Relaxed crystal structures

SrLaPSe (P4/mmm), relaxed in r2SCAN:
{"group": "P4/mmm", "cell": {"a": 4.335, "c": 6.21}, "sites": [["La", "1a", 0, 0, 0], ["P", "1c", 0.5, 0.5, 0], ["Se", "1b", 0, 0, 0.5], ["Sr", "1d", 0.5, 0.5, 0.5]]}

LaAcP2 (R-3m), relaxed in r2SCAN:
{"group": "R-3m", "cell": {"a": 4.377, "c": 21.453}, "sites": [["La", "3a", 0, 0, 0], ["Ac", "3b", 0, 0, 0.5], ["P", "6c", 0, 0, 0.253]]}

AcP (P63/mmc), relaxed in r2SCAN:
{"group": "P6_3/mmc", "cell": {"a": 4.376, "c": 7.691}, "sites": [["Ac", "2a", 0, 0, 0], ["P", "2c", "1/3", "2/3", 0.25]]}

AcP (P63/mmc), relaxed in r2SCAN:
{"group": "P6_3/mmc", "cell": {"a": 4.437, "c": 29.607}, "sites": [["P", "2a", 0, 0, 0], ["Ac", "4f", "1/3", "2/3", 0.0618], ["P", "4f", "2/3", "1/3", 0.1236], ["Ac", "4e", 0, 0, 0.1856], ["P", "2c", "1/3", "2/3", 0.25]]}

KPaP2 (R-3m), relaxed in HSEsol:
{"group": "R-3m", "cell": {"a": 4.112, "c": 21.998}, "sites": [["Pa", "3a", 0, 0, 0], ["K", "3b", 0, 0, 0.5], ["P", "6c", 0, 0, 0.2718]]}

NaTh2P3 (Immm), relaxed in HSEsol:
{"group": "Immm", "cell": {"a": 4.174, "b": 12.715, "c": 5.721}, "sites": [["Na", "2a", 0, 0, 0], ["Th", "4g", 0, 0.3382, 0], ["P", "2c", 0.5, 0.5, 0], ["P", "4h", 0, 0.3139, 0.5]]}

RbHf2P3 (P-3m1), relaxed in r2SCAN:
{"group": "P-3m1", "cell": {"a": 3.782, "c": 10.982}, "sites": [["Rb", "1a", 0, 0, 0], ["P", "2d", "1/3", "2/3", 0.2305], ["Hf", "2d", "2/3", "1/3", 0.3539], ["P", "1b", 0, 0, 0.5]]}

AcP (R-3m), relaxed in r2SCAN:
{"group": "R-3m", "cell": {"a": 4.44, "c": 99.757}, "sites": [["P", "3a", 0, 0, 0], ["Ac", "6c", 0, 0, 0.315], ["P", "6c", 0, 0, 0.37], ["Ac", "6c", 0, 0, 0.055], ["P", "6c", 0, 0, 0.2592], ["Ac", "6c", 0, 0, 0.0933], ["P", "6c", 0, 0, 0.445], ["Ac", "6c", 0, 0, 0.2033], ["P", "6c", 0, 0, 0.1483], ["Ac", "3b", 0, 0, 0.5]]}

Ac2AlP3 (Pnma), relaxed in r2SCAN:
{"group": "Pnma", "cell": {"a": 8.687, "b": 4.222, "c": 16.803}, "sites": [["Ac", "4c", 0.4175, 0.25, 0.7146], ["Ac", "4c", 0.2579, 0.25, 0.4576], ["Al", "4c", 0.368, 0.25, 0.1345], ["P", "4c", 0.3205, 0.25, 0.2735], ["P", "4c", 0.1248, 0.25, 0.072], ["P", "4c", 0.0008, 0.25, 0.5994]]}

RbThZrP3 (P21/m), relaxed in HSEsol:
{"group": "P2_1/m", "cell": {"a": 6.929, "b": 4.014, "c": 11.023, "beta": 89.86}, "sites": [["Rb", "2e", 0.2569, 0.75, -0.0053], ["Th", "2e", 0.9142, 0.75, 0.3464], ["Zr", "2e", 0.415, 0.25, 0.3455], ["P", "2e", 0.2688, 0.75, 0.4978], ["P", "2e", 0.5604, 0.75, 0.2285], ["P", "2e", 0.1052, 0.25, 0.2185]]}

In2AsP (I-42d), relaxed in r2SCAN:
{"group": "I-42d", "cell": {"a": 6.007, "c": 12.004}, "sites": [["P", "4a", 0, 0, 0], ["As", "4b", 0, 0, 0.5], ["In", "8d", 0.2393, 0.25, 0.125]]}

In2AsP (Pna21), relaxed in r2SCAN:
{"group": "Pna2_1", "cell": {"a": 7.333, "b": 8.48, "c": 6.958}, "sites": [["P", "4a", 0.0809, 0.1255, 0], ["As", "4a", 0.0843, 0.6243, 0], ["In", "4a", 0.0786, 0.1202, 0.3689], ["In", "4a", 0.0892, 0.63, 0.3802]]}
